Relaxed structures from a DFT study of gaseous GeMeI; name: iodo(methyl)germanium

They can include metastable forms and fragments. An ion may have rearranged or come apart. Learned potentials proposed many of the starting structures.

The neutral form of GeMeI (1 C, 1 Ge, 3 H and 1 I atoms, singlet), relaxed in ωB97X-D3(BJ):
6
pbc="F F F"
Ge 0.745 0.333 1.287
C -0.092 0.432 -0.505
H -1.16 0.209 -0.43
H 0.351 -0.324 -1.161
H 0.043 1.421 -0.948
I 0.113 -2.072 1.757

The cation of GeMeI (1 C, 1 Ge, 3 H and 1 I atoms, charge +1, doublet), relaxed in ωB97X-D3(BJ):
6
pbc="F F F"
Ge 0.575 0.022 1.196
C -0.097 0.499 -0.576
H -1.173 0.309 -0.555
H 0.399 -0.177 -1.279
H 0.125 1.541 -0.798
I 0.171 -2.194 2.012

The anion of GeMeI (1 C, 1 Ge, 3 H and 1 I atoms, charge -1, doublet), relaxed in ωB97X-D3(BJ):
6
pbc="F F F"
Ge 0.781 0.504 1.285
C -0.118 0.396 -0.535
H -1.178 0.144 -0.441
H 0.358 -0.357 -1.171
H -0.031 1.374 -1.025
I 0.189 -2.062 1.887
